Relaxed structures from a DFT study of these cases:
- 3-hexyne adsorbed on amorphous MoO3 with 4.1 OH per nm² (a model of molybdenum's native oxide)
- the reaction O-H* + hexyne → O-(hexyne·H)* (hexyne = 3-hexyne) on amorphous MoO3 with 4.1 OH per nm² (a model of molybdenum's native oxide)
- the reaction hexyne → C6H10* (in which its C bonds to the surface's O; hexyne = 3-hexyne) on amorphous MoO3 with 4.1 OH per nm² (a model of molybdenum's native oxide)
- the reaction hexyne → C6H9* + H* (by C-H scission; hexyne = 3-hexyne) on amorphous MoO3 with 4.1 OH per nm² (a model of molybdenum's native oxide)

They can include metastable forms and reference structures, such as a clean host or a free molecule. Learned potentials proposed many of the starting structures, and made any amorphous part.

A slab (C6H16Mo24O75), relaxed in r2SCAN+rVV10 with the first 43 atoms held:
121
Lattice="13 0 0 -6.5 11.2583 0 0 0 35" pbc="T T F"
O -2.15 4.494 6
O -0.95 9.185 7.228
O 8.567 1.091 7.396
Mo -2.117 4.834 7.626
O -1.539 6.527 7.747
O 6.435 5.624 7.984
O 9.152 5.327 8.115
O -0.499 4.086 8.322
O 10.257 3.019 8.43
O 5.812 8.746 8.506
O 2.169 2.164 8.592
O 3.189 4.625 8.637
Mo -1.074 8.255 8.609
O 0.763 7.199 8.722
Mo 8.962 1.84 8.828
O 2.924 8.847 8.979
O 7.749 3.328 9.081
Mo 7.602 5.463 9.164
O -2.623 8.65 9.317
O 4.824 2.537 9.488
Mo 2.947 3.269 9.6
O 0.022 9.267 9.84
O 9.829 0.616 9.915
O -0.38 1.605 9.936
O 7.693 7.056 9.885
Mo 1.635 8.255 9.87
Mo -0.29 3.282 9.985
O -5.095 9.765 10.029
O 7.378 1.193 10.089
Mo 6.277 8.704 10.109
O -2.503 11.09 10.23
Mo 6.331 2.698 10.397
O 1.331 3.843 10.587
O 6.424 4.612 10.554
O -1.199 6.78 10.633
O 5.244 7.024 10.683
O 5.21 9.742 10.908
Mo -3.538 9.984 10.949
O 9.081 5.018 10.977
O -1.529 3.874 11.064
O 2.178 7.141 11.236
O 3.85 4.557 11.278
O 2.118 9.838 11.312
O 2.987 2.052 11.406
Mo 9.016 0.255 11.624
O 9.065 2.444 11.693
Mo 4.942 5.741 11.872
O -2.652 8.611 12.004
O 5.993 2.43 12.055
Mo 9.677 4.024 12.269
Mo -1.48 7.24 12.264
O -4.103 10.879 12.342
O 7.129 8.308 12.466
O 10.313 0.188 12.681
O 0.169 7.717 12.839
O 7.577 0.508 12.891
O -2.1 5.722 12.948
Mo 2.743 1.707 13.097
O 0.791 1.838 13.079
O 6.16 5.197 13.095
O 3.885 6.637 13.082
Mo 1.973 6.9 13.141
O 4.519 0.848 13.465
O 11.115 3.059 13.477
O 1.455 5.36 13.486
O 8.678 4.38 13.658
O 3.169 3.153 13.837
Mo 6.233 1.176 13.938
Mo 7.094 8.395 14.204
Mo -0.599 2.116 14.263
O -1.92 7.861 14.527
O 6.55 2.786 14.602
H -1.943 5.33 14.593
O 2.27 8.001 14.647
O 5.724 9.332 14.8
O 2.345 0.734 14.926
Mo 6.638 4.745 14.918
O -4.438 9.112 14.883
O 11.801 0.587 14.966
O 7.099 6.735 14.954
H 3.186 9.875 14.969
O 6.316 0.129 15.322
O 0.062 3.003 15.528
O -1.866 5.145 15.56
H -1.383 10.697 15.704
O 5.211 4.831 15.756
H 2.906 5.907 15.936
H 0.312 6.002 15.876
O 3.173 10.117 15.914
O -2.285 10.25 15.943
C 2.355 7.897 15.982
H 8.384 6.827 16.061
Mo -2.531 8.267 16.09
O 10.032 2.664 16.329
O 7.973 4.532 16.327
O -3.73 6.801 16.496
Mo -4.012 11.155 16.464
Mo 9.764 4.487 16.604
C 2.295 6.537 16.596
C 2.663 9.048 16.64
Mo 5.373 10.595 16.607
C 0.922 5.903 16.772
O -5.824 11.023 16.87
H 10.396 2.007 16.958
H 1.03 4.838 16.969
O -1.277 7.953 17.153
O 5.31 9.102 17.415
O 3.067 1.038 17.533
H 2.833 6.566 17.544
O -3.837 9.339 17.456
O 11.068 0.435 17.632
H 0.378 6.363 17.594
H 8.089 0.048 17.746
H -4.653 8.909 17.737
H 0.376 10.022 17.822
C 2.422 9.32 18.073
O 10.127 4.696 18.219
C 1.318 10.376 18.242
H 2.12 8.387 18.547
H 3.333 9.664 18.566
H 1.172 10.579 19.303

A slab (C6H16Mo24O75), relaxed in r2SCAN+rVV10 with the first 43 atoms held:
121
Lattice="13 0 0 -6.5 11.2583 0 0 0 35" pbc="T T F"
O -2.15 4.494 6
O -0.95 9.185 7.228
O 8.567 1.091 7.396
Mo -2.117 4.834 7.626
O -1.539 6.527 7.747
O 6.435 5.624 7.984
O 9.152 5.327 8.115
O -0.499 4.086 8.322
O 10.257 3.019 8.43
O 5.812 8.746 8.506
O 2.169 2.164 8.592
O 3.189 4.625 8.637
Mo -1.074 8.255 8.609
O 0.763 7.199 8.722
Mo 8.962 1.84 8.828
O 2.924 8.847 8.979
O 7.749 3.328 9.081
Mo 7.602 5.463 9.164
O -2.623 8.65 9.317
O 4.824 2.537 9.488
Mo 2.947 3.269 9.6
O 0.022 9.267 9.84
O 9.829 0.616 9.915
O -0.38 1.605 9.936
O 7.693 7.056 9.885
Mo 1.635 8.255 9.87
Mo -0.29 3.282 9.985
O -5.095 9.765 10.029
O 7.378 1.193 10.089
Mo 6.277 8.704 10.109
O -2.503 11.09 10.23
Mo 6.331 2.698 10.397
O 1.331 3.843 10.587
O 6.424 4.612 10.554
O -1.199 6.78 10.633
O 5.244 7.024 10.683
O 5.21 9.742 10.908
Mo -3.538 9.984 10.949
O 9.081 5.018 10.977
O -1.529 3.874 11.064
O 2.178 7.141 11.236
O 3.85 4.557 11.278
O 2.118 9.838 11.312
O 3.063 2.047 11.438
Mo 8.999 0.251 11.633
O 9.09 2.504 11.778
Mo 4.909 5.762 11.883
O 5.95 2.408 12.037
O -2.733 8.573 11.953
Mo -1.456 7.283 12.248
Mo 9.779 4.067 12.26
O 7.037 8.169 12.412
O -4.095 10.867 12.359
O 10.335 0.213 12.63
O 0.207 7.83 12.701
O 7.567 0.547 12.877
O 0.842 1.899 12.884
O -2.014 5.779 12.952
Mo 2.77 1.667 13.114
O 6.103 5.148 13.104
O 3.888 6.657 13.1
Mo 1.961 7.052 13.211
O -1.762 3.113 13.415
O 4.5 0.733 13.618
O 1.363 5.579 13.776
O 3.206 3.098 13.879
O 8.993 4.432 13.87
Mo 6.255 1.185 14.003
Mo 6.871 8.356 14.127
Mo -0.46 2.167 14.158
O -1.799 8.117 14.347
O 2.13 8.137 14.531
O 5.478 9.331 14.534
O 6.413 2.859 14.564
O -4.644 9.074 14.803
O 2.031 0.75 14.893
O 11.885 0.699 14.852
H -2.345 10.755 14.856
Mo 6.311 4.806 15.024
O 6.75 6.758 15.005
H 2.684 9.545 14.993
H -0.758 4.751 15.256
O 3.144 10.394 15.262
O 6.51 0.232 15.365
O 0.2 3.13 15.393
H 8.335 6.821 15.727
O -2.606 10.343 15.709
O -1.411 5.218 15.817
O -3.695 6.686 15.77
Mo -2.651 8.34 15.827
Mo 9.54 4.413 15.904
O 4.883 4.751 15.851
O 10.128 2.826 16.056
O 7.732 4.374 16.234
Mo 4.703 10.459 16.204
Mo -4.54 10.952 16.341
H 0.603 6.636 16.424
H 1.156 4.983 16.526
O 6.715 10.633 16.55
H 10.595 1.44 16.986
O -1.52 8.05 17.029
C -0.833 5.311 17.128
C 0.586 5.746 17.067
O 4.636 9.085 17.156
O -4.041 9.135 17.262
O 10.784 0.552 17.375
O 2.369 0.671 17.64
O 9.97 4.907 17.704
C -1.752 5.156 18.095
H 2.295 6.43 18.149
H -3.674 9.228 18.148
C 1.291 6.071 18.375
H 0.773 6.855 18.929
H 1.392 5.191 19.012
C -1.621 5.33 19.57
H -1.765 7.492 19.643
H -3.326 6.66 19.732
H -0.575 5.303 19.861
H -2.109 4.471 20.04
C -2.283 6.623 20.051
H -2.259 6.685 21.14

A slab (C6H16Mo24O75), relaxed in r2SCAN+rVV10 with the first 43 atoms held:
121
Lattice="13 0 0 -6.5 11.2583 0 0 0 35" pbc="T T F"
O -2.15 4.494 6
O -0.95 9.185 7.228
O 8.567 1.091 7.396
Mo -2.117 4.834 7.626
O -1.539 6.527 7.747
O 6.435 5.624 7.984
O 9.152 5.327 8.115
O -0.499 4.086 8.322
O 10.257 3.019 8.43
O 5.812 8.746 8.506
O 2.169 2.164 8.592
O 3.189 4.625 8.637
Mo -1.074 8.255 8.609
O 0.763 7.199 8.722
Mo 8.962 1.84 8.828
O 2.924 8.847 8.979
O 7.749 3.328 9.081
Mo 7.602 5.463 9.164
O -2.623 8.65 9.317
O 4.824 2.537 9.488
Mo 2.947 3.269 9.6
O 0.022 9.267 9.84
O 9.829 0.616 9.915
O -0.38 1.605 9.936
O 7.693 7.056 9.885
Mo 1.635 8.255 9.87
Mo -0.29 3.282 9.985
O -5.095 9.765 10.029
O 7.378 1.193 10.089
Mo 6.277 8.704 10.109
O -2.503 11.09 10.23
Mo 6.331 2.698 10.397
O 1.331 3.843 10.587
O 6.424 4.612 10.554
O -1.199 6.78 10.633
O 5.244 7.024 10.683
O 5.21 9.742 10.908
Mo -3.538 9.984 10.949
O 9.081 5.018 10.977
O -1.529 3.874 11.064
O 2.178 7.141 11.236
O 3.85 4.557 11.278
O 2.118 9.838 11.312
O 3.02 2.045 11.439
Mo 9.036 0.249 11.628
O 9.095 2.449 11.705
Mo 4.913 5.76 11.885
O -2.701 8.59 11.999
O 5.972 2.443 12.054
Mo 9.677 4.044 12.278
Mo -1.497 7.234 12.259
O -4.089 10.89 12.347
O 7.082 8.293 12.387
O 10.315 0.179 12.703
O 7.556 0.524 12.829
O 0.172 7.758 12.763
O -2.126 5.747 12.936
Mo 2.778 1.712 13.134
O 0.843 1.983 13.082
O 6.142 5.167 13.072
O 3.917 6.688 13.083
Mo 1.984 7.131 13.201
O 11.104 3.088 13.509
O 4.556 0.758 13.588
O 8.617 4.399 13.616
O 3.304 3.138 13.843
O 1.507 5.691 13.922
Mo 6.294 1.172 13.974
Mo 7.12 8.352 14.12
Mo -0.531 2.275 14.288
O 2.272 8.348 14.393
O -1.825 7.951 14.52
O 6.592 2.813 14.628
O -4.375 9.007 14.699
O 5.823 9.392 14.818
O 2.253 0.779 14.91
Mo 6.72 4.753 14.903
O 7.136 6.711 14.918
H -2.197 10.662 14.917
O 11.912 0.788 15.061
O 6.588 0.182 15.308
H 2.85 9.296 15.283
O 0.069 3.304 15.502
O 5.254 4.889 15.673
O -2.406 10.338 15.815
H -0.905 4.705 15.874
H 8.434 6.833 15.986
Mo -2.529 8.331 16.046
O 3.267 9.967 15.957
O -1.651 5.317 16.068
O 8.016 4.572 16.258
H 0.751 9.239 16.279
O -3.695 6.837 16.444
Mo 5.236 10.392 16.395
Mo -4.191 11.238 16.504
O 10.225 2.896 16.667
Mo 9.821 4.576 16.849
O -5.932 11.107 16.863
H 2.487 7.552 17.025
C 2.412 10.296 17.018
H 10.53 1.564 17.15
O -1.34 8.065 17.189
C 1.285 9.362 17.223
O 10.603 0.567 17.443
O -3.888 9.4 17.358
O 2.922 1.093 17.597
O 5.419 9.284 17.632
C 1.783 8.001 17.728
C 9.327 0.064 17.767
H 0.94 7.322 17.841
H -4.622 8.967 17.808
H 0.575 9.799 17.925
O 9.817 4.856 18.506
H 8.632 1.793 18.734
H 2.286 8.105 18.69
C 8.673 0.714 18.927
H 7.639 0.371 18.984
C 9.409 0.459 20.244
H 10.442 0.803 20.185
H 2.918 10.653 20.483
H 8.921 0.992 21.06

A slab (C6H16Mo24O75), relaxed in r2SCAN+rVV10 with the first 43 atoms held:
121
Lattice="13 0 0 -6.5 11.2583 0 0 0 35" pbc="T T F"
O -2.15 4.494 6
O -0.95 9.185 7.228
O 8.567 1.091 7.396
Mo -2.117 4.834 7.626
O -1.539 6.527 7.747
O 6.435 5.624 7.984
O 9.152 5.327 8.115
O -0.499 4.086 8.322
O 10.257 3.019 8.43
O 5.812 8.746 8.506
O 2.169 2.164 8.592
O 3.189 4.625 8.637
Mo -1.074 8.255 8.609
O 0.763 7.199 8.722
Mo 8.962 1.84 8.828
O 2.924 8.847 8.979
O 7.749 3.328 9.081
Mo 7.602 5.463 9.164
O -2.623 8.65 9.317
O 4.824 2.537 9.488
Mo 2.947 3.269 9.6
O 0.022 9.267 9.84
O 9.829 0.616 9.915
O -0.38 1.605 9.936
O 7.693 7.056 9.885
Mo 1.635 8.255 9.87
Mo -0.29 3.282 9.985
O -5.095 9.765 10.029
O 7.378 1.193 10.089
Mo 6.277 8.704 10.109
O -2.503 11.09 10.23
Mo 6.331 2.698 10.397
O 1.331 3.843 10.587
O 6.424 4.612 10.554
O -1.199 6.78 10.633
O 5.244 7.024 10.683
O 5.21 9.742 10.908
Mo -3.538 9.984 10.949
O 9.081 5.018 10.977
O -1.529 3.874 11.064
O 2.178 7.141 11.236
O 3.85 4.557 11.278
O 2.118 9.838 11.312
O 2.997 2.037 11.44
Mo 9.018 0.272 11.648
O 9.111 2.451 11.636
Mo 4.93 5.746 11.873
O -2.705 8.608 11.974
O 5.944 2.446 12.054
Mo 9.786 4.036 12.197
Mo -1.491 7.246 12.259
O -4.131 10.89 12.349
O 7.079 8.225 12.375
O 10.335 0.212 12.672
O 7.574 0.638 12.832
O 0.171 7.725 12.79
O -2.105 5.761 12.947
O 0.784 1.981 13.002
Mo 2.67 1.64 13.097
O 6.137 5.065 13.099
O 3.933 6.645 13.073
Mo 1.965 7.014 13.201
O 11.111 3.093 13.544
O 4.442 0.65 13.579
O 8.708 4.393 13.62
O 1.483 5.5 13.757
O 3.269 3.003 13.891
Mo 6.177 0.915 14.034
Mo 7.016 8.347 14.11
Mo -0.545 2.22 14.287
O -1.917 8.036 14.435
O 2.183 8.074 14.533
Mo 7.176 4.67 14.661
O 5.569 9.231 14.652
O 6.948 2.641 14.785
O -4.574 9.149 14.783
O 7.145 6.711 14.865
H -2.409 10.704 14.914
O 2.031 0.742 14.958
O 11.889 0.716 14.966
H 2.721 9.443 14.999
O 0.033 10.858 15.005
O 3.185 10.288 15.295
O 5.291 4.464 15.545
O 0.067 3.191 15.552
C 5.973 2.229 15.763
O -2.576 10.378 15.823
H 2.59 4.734 15.931
C 5.004 3.321 15.986
H -0.795 4.618 15.959
H 8.521 6.838 15.956
Mo -2.487 8.379 16.023
O -1.491 5.278 16.198
Mo 4.737 10.315 16.241
O 8.055 4.657 16.251
H 3.219 2.342 16.41
O -3.589 6.808 16.374
Mo -4.534 10.964 16.421
O 6.758 10.527 16.641
H 7.623 1.332 16.734
O 10.181 2.939 16.737
C 3.792 3.177 16.815
C 2.945 4.433 16.916
Mo 9.922 4.624 16.911
C 6.652 1.727 17.049
O -1.184 8.161 17.039
H 10.661 1.331 17.175
O 4.644 8.96 17.215
H 3.503 5.262 17.349
H -0.652 10.992 17.305
O 10.813 0.39 17.436
O -3.884 9.245 17.385
H 2.076 4.229 17.541
O 2.281 0.754 17.696
H 6.868 2.599 17.68
H 4.116 2.824 17.802
H -4.538 8.697 17.83
C 5.917 0.667 17.858
H 4.91 0.967 18.145
O 9.892 4.922 18.564
H 6.477 0.476 18.774

A slab (C6H16Mo24O75), relaxed in r2SCAN+rVV10 with the first 43 atoms held:
121
Lattice="13 0 0 -6.5 11.2583 0 0 0 35" pbc="T T F"
O -2.15 4.494 6
O -0.95 9.185 7.228
O 8.567 1.091 7.396
Mo -2.117 4.834 7.626
O -1.539 6.527 7.747
O 6.435 5.624 7.984
O 9.152 5.327 8.115
O -0.499 4.086 8.322
O 10.257 3.019 8.43
O 5.812 8.746 8.506
O 2.169 2.164 8.592
O 3.189 4.625 8.637
Mo -1.074 8.255 8.609
O 0.763 7.199 8.722
Mo 8.962 1.84 8.828
O 2.924 8.847 8.979
O 7.749 3.328 9.081
Mo 7.602 5.463 9.164
O -2.623 8.65 9.317
O 4.824 2.537 9.488
Mo 2.947 3.269 9.6
O 0.022 9.267 9.84
O 9.829 0.616 9.915
O -0.38 1.605 9.936
O 7.693 7.056 9.885
Mo 1.635 8.255 9.87
Mo -0.29 3.282 9.985
O -5.095 9.765 10.029
O 7.378 1.193 10.089
Mo 6.277 8.704 10.109
O -2.503 11.09 10.23
Mo 6.331 2.698 10.397
O 1.331 3.843 10.587
O 6.424 4.612 10.554
O -1.199 6.78 10.633
O 5.244 7.024 10.683
O 5.21 9.742 10.908
Mo -3.538 9.984 10.949
O 9.081 5.018 10.977
O -1.529 3.874 11.064
O 2.178 7.141 11.236
O 3.85 4.557 11.278
O 2.118 9.838 11.312
O 2.988 2.065 11.458
Mo 9.058 0.242 11.656
O 9.184 2.455 11.72
Mo 4.908 5.751 11.885
O -2.696 8.612 11.98
O 5.973 2.416 12.059
Mo 9.782 4.045 12.218
Mo -1.49 7.245 12.257
O -4.114 10.883 12.357
O 7.076 8.204 12.475
O 10.396 0.168 12.657
O 7.658 0.646 12.822
O 0.157 7.744 12.779
O -2.118 5.753 12.938
O 0.727 1.939 12.981
Mo 2.637 1.685 13.117
O 5.997 4.993 13.136
O 3.931 6.714 13.09
Mo 1.997 7.073 13.215
O 4.421 0.809 13.626
O 11.099 3.143 13.573
O 8.595 4.463 13.577
O 1.486 5.591 13.829
O 3.104 3.09 13.918
Mo 6.201 0.924 13.971
Mo 6.903 8.319 14.192
Mo -0.56 2.238 14.29
O -1.955 7.991 14.461
O 2.162 8.203 14.496
O 5.486 9.24 14.616
O 7.136 2.619 14.699
Mo 7.14 4.756 14.664
O -0.055 10.72 14.768
O 6.894 6.616 14.933
O -4.691 9.085 14.927
H -2.414 10.724 14.888
O 1.974 0.738 14.966
O 11.838 0.752 15.005
H 2.68 9.563 14.973
O 3.128 10.412 15.291
O 0.13 3.216 15.5
C 6.415 2.053 15.777
O 5.564 4.187 15.794
H -0.794 4.761 15.818
O -2.631 10.38 15.777
O -1.543 5.354 16.036
Mo -2.491 8.391 16.04
C 5.388 3.006 16.2
H 8.059 0.823 16.273
O 8.171 4.57 16.273
Mo 4.654 10.441 16.284
H 3.343 2.755 16.36
Mo -4.605 10.929 16.398
O -3.57 6.831 16.472
O 6.665 10.56 16.617
O 10.362 2.888 16.712
C 7.297 1.382 16.823
Mo 9.968 4.564 16.862
H 8.619 7.061 16.944
C 4.213 2.68 17.027
O -1.163 8.303 17.048
H 10.617 1.431 17.224
O 4.552 9.032 17.182
H 4.278 1.643 17.341
H -0.514 10.972 17.281
H 7.821 2.179 17.36
O -3.96 9.206 17.414
O 10.719 0.464 17.503
O 2.247 0.645 17.723
C 6.595 0.453 17.803
H 3.912 4.655 17.876
C 4.023 3.626 18.213
H -3.617 9.407 18.292
H 0.848 11.173 18.378
H 5.968 0.995 18.511
O 9.948 4.911 18.513
H 3.124 3.338 18.756
H 4.873 3.574 18.896

A slab (C6H16Mo24O75), relaxed in r2SCAN+rVV10 with the first 43 atoms held:
121
Lattice="13 0 0 -6.5 11.2583 0 0 0 35" pbc="T T F"
O -2.151 4.494 6
O -0.95 9.185 7.228
O 8.567 1.091 7.396
Mo -2.117 4.834 7.626
O -1.539 6.527 7.747
O 6.435 5.624 7.984
O 9.152 5.327 8.115
O -0.499 4.087 8.322
O 10.257 3.019 8.429
O 5.813 8.746 8.506
O 2.169 2.164 8.592
O 3.189 4.625 8.637
Mo -1.074 8.255 8.609
O 0.763 7.199 8.722
Mo 8.963 1.84 8.828
O 2.924 8.847 8.979
O 7.749 3.328 9.081
Mo 7.602 5.463 9.164
O -2.623 8.65 9.317
O 4.824 2.537 9.488
Mo 2.947 3.269 9.6
O 0.022 9.267 9.84
O 9.829 0.616 9.915
O -0.38 1.605 9.936
O 7.693 7.056 9.885
Mo 1.635 8.255 9.87
Mo -0.291 3.282 9.985
O -5.095 9.765 10.029
O 7.378 1.193 10.089
Mo 6.277 8.704 10.109
O -2.503 11.09 10.23
Mo 6.331 2.698 10.397
O 1.331 3.843 10.587
O 6.424 4.612 10.554
O -1.199 6.78 10.633
O 5.244 7.024 10.683
O 5.21 9.742 10.908
Mo -3.538 9.984 10.949
O 9.081 5.018 10.977
O -1.529 3.874 11.064
O 2.178 7.141 11.236
O 3.85 4.557 11.278
O 2.118 9.838 11.312
O 3.046 2.056 11.453
Mo 9.007 0.256 11.61
O 9.086 2.445 11.689
Mo 4.936 5.743 11.872
O 5.956 2.409 12.043
O -2.656 8.624 11.995
Mo 9.672 4.038 12.277
Mo -1.491 7.233 12.264
O -4.101 10.892 12.346
O 7.207 8.264 12.381
O 10.29 0.188 12.713
O 7.561 0.505 12.825
O 0.182 7.671 12.831
O -2.156 5.759 12.933
O 0.85 1.979 13.042
Mo 2.782 1.681 13.129
O 6.128 5.2 13.118
O 3.858 6.659 13.073
Mo 1.966 6.877 13.157
O 11.126 3.089 13.482
O 1.448 5.322 13.454
O 4.503 0.73 13.629
O 8.621 4.371 13.62
O 3.271 3.091 13.901
Mo 6.272 1.152 13.976
Mo 7.122 8.368 14.118
H 3.588 10.763 14.235
Mo -0.51 2.269 14.251
O -1.859 7.985 14.499
O 6.557 2.781 14.596
O 5.748 9.32 14.621
O 2.107 7.896 14.726
O 11.987 0.728 14.945
Mo 6.688 4.748 14.921
O 7.117 6.733 14.927
O -4.436 9.088 14.859
O 2.145 0.712 14.95
H -2.205 10.71 14.995
H 2.881 9.595 15.081
O 3.355 10.453 15.144
O 6.539 0.154 15.309
O 0.109 3.271 15.484
H -0.907 4.639 15.841
O 5.298 4.804 15.824
H 0.524 7.129 15.837
O -2.437 10.357 15.88
O -1.629 5.291 15.986
H 2.412 5.519 15.983
H 8.447 6.801 15.951
C 1.536 7.495 16.045
Mo -2.525 8.323 16.049
O 8.056 4.531 16.266
O -3.671 6.779 16.402
Mo 5.056 10.502 16.412
O 10.272 2.849 16.459
Mo -4.312 11.056 16.461
C 2.395 6.393 16.636
Mo 9.808 4.618 16.79
H 3.41 6.752 16.799
C 1.464 8.69 16.85
O -6.074 10.648 16.808
H 10.515 2.083 17.024
O -1.315 7.992 17.15
O 4.666 9.023 17.121
O 10.897 0.413 17.462
O -3.815 9.314 17.455
C 1.389 9.711 17.486
H 8.039 0.512 17.58
O 2.588 0.928 17.621
H 1.967 6.098 17.595
H -0.885 11.204 17.828
H -4.53 8.827 17.878
C 1.228 10.943 18.229
O 9.851 4.776 18.451
C -0.219 11.158 18.689
H 1.911 10.948 19.083
H 6.198 0.834 19.244
H -0.545 10.34 19.332

A slab (C6H16Mo24O75), relaxed in r2SCAN+rVV10 with the first 43 atoms held:
121
Lattice="13 0 0 -6.5 11.2583 0 0 0 35" pbc="T T F"
O -2.151 4.494 6
O -0.95 9.185 7.228
O 8.567 1.091 7.396
Mo -2.117 4.834 7.626
O -1.539 6.527 7.747
O 6.435 5.624 7.984
O 9.152 5.327 8.115
O -0.499 4.087 8.322
O 10.257 3.019 8.429
O 5.813 8.746 8.506
O 2.169 2.164 8.592
O 3.189 4.625 8.637
Mo -1.074 8.255 8.609
O 0.763 7.199 8.722
Mo 8.963 1.84 8.828
O 2.924 8.847 8.979
O 7.749 3.328 9.081
Mo 7.602 5.463 9.164
O -2.623 8.65 9.317
O 4.824 2.537 9.488
Mo 2.947 3.269 9.6
O 0.022 9.267 9.84
O 9.829 0.616 9.915
O -0.38 1.605 9.936
O 7.693 7.056 9.885
Mo 1.635 8.255 9.87
Mo -0.291 3.282 9.985
O -5.095 9.765 10.029
O 7.378 1.193 10.089
Mo 6.277 8.704 10.109
O -2.503 11.09 10.23
Mo 6.331 2.698 10.397
O 1.331 3.843 10.587
O 6.424 4.612 10.554
O -1.199 6.78 10.633
O 5.244 7.024 10.683
O 5.21 9.742 10.908
Mo -3.538 9.984 10.949
O 9.081 5.018 10.977
O -1.529 3.874 11.064
O 2.178 7.141 11.236
O 3.85 4.557 11.278
O 2.118 9.838 11.312
O 3.048 2.058 11.46
Mo 8.998 0.255 11.603
O 9.088 2.45 11.693
Mo 4.898 5.77 11.896
O 5.956 2.412 12.045
O -2.667 8.629 12.003
Mo 9.671 4.046 12.28
Mo -1.502 7.229 12.265
O -4.104 10.897 12.346
O 7.224 8.265 12.357
O 10.279 0.192 12.706
O 7.54 0.505 12.821
O -2.152 5.737 12.934
O 0.133 7.692 12.866
O 0.854 1.973 13.049
Mo 2.773 1.67 13.127
O 6.123 5.124 13.063
O 3.902 6.656 13.106
Mo 1.916 6.839 13.16
O 11.115 3.067 13.492
O 1.414 5.289 13.493
O 4.51 0.714 13.62
O 8.615 4.369 13.628
O 3.285 3.062 13.917
Mo 6.261 1.146 13.975
Mo 7.143 8.352 14.093
Mo -0.525 2.238 14.25
H 3.594 10.668 14.185
O 6.54 2.775 14.621
O -1.903 7.943 14.554
O 5.753 9.272 14.596
O 2.185 7.951 14.729
O -4.444 9.095 14.844
O 11.958 0.69 14.91
Mo 6.675 4.753 14.895
O 7.164 6.703 14.883
O 2.146 0.692 14.956
H 2.943 9.395 14.954
O 3.367 10.3 15.073
H -2.192 10.654 15.053
O 6.538 0.158 15.308
O 0.055 3.216 15.522
H 0.446 7.313 15.667
O 5.276 4.882 15.773
H -0.943 4.576 15.853
O -2.452 10.317 15.933
O -1.689 5.209 15.984
H 2.187 5.565 16.003
H 8.442 6.759 15.965
C 1.462 7.605 15.964
Mo -2.545 8.278 16.111
O 8.018 4.492 16.281
Mo 5.007 10.433 16.366
O 10.198 2.773 16.516
O -3.697 6.734 16.451
Mo -4.349 11.022 16.458
C 2.158 6.441 16.653
Mo 9.771 4.533 16.799
C 1.388 8.788 16.795
O -6.118 10.622 16.765
H 3.173 6.724 16.928
H 10.45 1.95 17.009
O 4.67 8.964 17.116
O -1.331 7.926 17.199
O 10.825 0.359 17.393
O -3.875 9.27 17.46
C 1.326 9.779 17.476
H 7.979 0.58 17.642
O 2.53 0.881 17.638
H 1.604 6.183 17.557
H 5.555 0.006 17.868
H -4.594 8.783 17.876
C 1.168 10.988 18.26
O 9.826 4.739 18.454
C -0.279 11.189 18.727
H 1.848 10.964 19.116
H 6.137 0.844 19.315
H -0.606 10.349 19.339
